Relaxed surfaces of CrGeCo2 (Fm-3m)

Miller indices refer to the conventional cell with roughly a = 5.7 Å. A slab's termination, or an adsorbate's site, needn't be the most stable one. Unless it was free, the lattice is the bulk crystal's, which may come from another functional.

A (110) slab (12 Co, 6 Cr and 6 Ge atoms, net moment 26.5 μB), relaxed in r2SCAN:
24
Lattice="4.0218 0 0 0 5.6877 0 0 0 24.3346" pbc="T T F"
Cr 0 0 7.142
Co 2.011 1.471 7.16
Ge 0 2.844 7.15
Co 2.011 4.217 7.16
Ge 2.011 0 9.124
Cr 2.011 2.844 9.141
Co 0 1.429 9.174
Co 0 4.258 9.174
Cr 0 0 11.173
Co 2.011 1.419 11.153
Ge 0 2.844 11.164
Co 2.011 4.268 11.153
Ge 2.011 0 13.17
Co 0 1.425 13.182
Cr 2.011 2.844 13.161
Co 0 4.263 13.182
Cr 0 0 15.193
Co 2.011 1.415 15.161
Ge 0 2.844 15.211
Co 2.011 4.273 15.161
Ge 2.011 0 17.184
Co 0 1.373 17.175
Cr 2.011 2.844 17.192
Co 0 4.315 17.175

A (331) slab (32 Co, 16 Cr and 16 Ge atoms, net moment 62.9 μB), relaxed in r2SCAN:
64
Lattice="8.0437 0 0 2.0109 8.7654 0 0 0 24.7189" pbc="T T F"
Cr 8.046 0.055 7.157
Co 8.09 7.282 7.646
Co 3.975 7.278 7.651
Ge 2.007 5.913 7.757
Ge 6.035 5.956 7.812
Co 4.03 4.627 8.123
Co 8.034 4.624 8.127
Cr 2 3.228 8.428
Cr 6.041 3.221 8.431
Co 4.02 1.846 8.804
Co 8.043 1.895 8.841
Ge 1.991 0.503 9.061
Ge 6.051 0.505 9.051
Co 6.032 7.916 9.323
Co 2.01 7.816 9.451
Cr 4.042 6.439 9.773
Cr 8.022 6.44 9.764
Co 2.013 5.085 10.086
Co 6.03 5.065 10.098
Ge 4.015 3.687 10.39
Ge 8.049 3.709 10.421
Co 6.029 2.308 10.743
Co 2.014 2.304 10.751
Cr 4.02 0.928 11.038
Cr 8.045 0.919 11.052
Co 4.023 8.309 11.371
Co 8.043 8.308 11.354
Ge 2.012 6.924 11.713
Ge 6.031 6.941 11.675
Co 4.029 5.533 12.039
Co 8.036 5.541 12.035
Cr 6.03 4.147 12.366
Cr 2.014 4.157 12.353
Co 4.014 2.771 12.68
Co 8.051 2.763 12.684
Ge 2.012 1.363 13.044
Ge 6.031 1.38 13.005
Co 6.032 8.76 13.348
Co 2.012 8.762 13.365
Cr 4.024 7.376 13.681
Cr 8.042 7.385 13.667
Co 2.014 5.996 13.976
Co 6.03 6 13.968
Ge 4.028 4.617 14.329
Ge 8.038 4.595 14.298
Co 2.014 3.239 14.621
Co 6.031 3.219 14.633
Cr 4.002 1.865 14.945
Cr 8.065 1.864 14.954
Co 6.034 0.488 15.268
Co 2.012 0.388 15.396
Ge 1.993 7.799 15.668
Ge 6.053 7.801 15.658
Co 8.044 6.409 15.878
Co 4.024 6.458 15.915
Cr 2.002 5.083 16.288
Cr 6.043 5.076 16.291
Co 4.014 3.677 16.595
Co 8.053 3.68 16.592
Ge 2.009 2.348 16.907
Ge 6.036 2.391 16.961
Co 4.069 1.026 17.068
Co 7.998 1.022 17.073
Cr 8.041 8.249 17.562

A (111) slab (8 Co, 4 Cr and 4 Ge atoms, net moment 13.9 μB), relaxed in r2SCAN with the first 6 atoms held:
16
Lattice="4.0218 0 0 -2.0109 3.483 0 0 0 26.5943" pbc="T T F"
Co 2.011 1.161 11.245
Ge 0 0 12.066
Co 0 2.322 12.887
Cr 2.011 1.161 13.708
Co 0 0 14.529
Ge 0 2.322 15.35
Cr 0 0 7.001
Co 0 2.322 8.139
Ge 2.011 1.161 8.729
Co 0 0 9.603
Cr 0 2.322 10.446
Co 2.011 1.161 16.176
Cr 0 0 16.972
Co 0 2.322 17.891
Ge 2.011 1.161 18.608
Co 0 0 19.222

A (211) slab (18 Co, 9 Cr and 9 Ge atoms, net moment 43.3 μB), relaxed in r2SCAN:
36
Lattice="4.0218 0 0 0 9.8514 0 0 0 23.568" pbc="T T F"
Co 0 4.147 7.119
Cr 0 6.646 7.132
Co 0 9.176 7.229
Ge 0 1.718 7.278
Co 2.011 0.732 8.24
Cr 2.011 3.254 8.273
Co 2.011 5.678 8.255
Ge 2.011 8.161 8.255
Ge 0 4.933 9.447
Cr 0 0.001 9.482
Co 0 2.457 9.514
Co 0 7.412 9.493
Ge 2.011 1.621 10.638
Co 2.011 4.092 10.606
Cr 2.011 6.557 10.585
Co 2.011 9.028 10.623
Co 0 0.823 11.8
Cr 0 3.284 11.784
Co 0 5.745 11.768
Ge 0 8.21 11.784
Ge 2.011 4.947 12.93
Co 2.011 7.391 12.945
Cr 2.011 0.011 12.983
Co 2.011 2.475 12.962
Ge 0 1.634 14.121
Co 0 4.11 14.054
Cr 0 6.567 14.086
Co 0 9.007 14.076
Co 2.011 0.89 15.313
Cr 2.011 3.314 15.295
Co 2.011 5.835 15.328
Ge 2.011 8.258 15.313
Ge 0 4.85 16.29
Co 0 7.243 16.339
Co 0 2.42 16.449
Cr 0 9.773 16.436
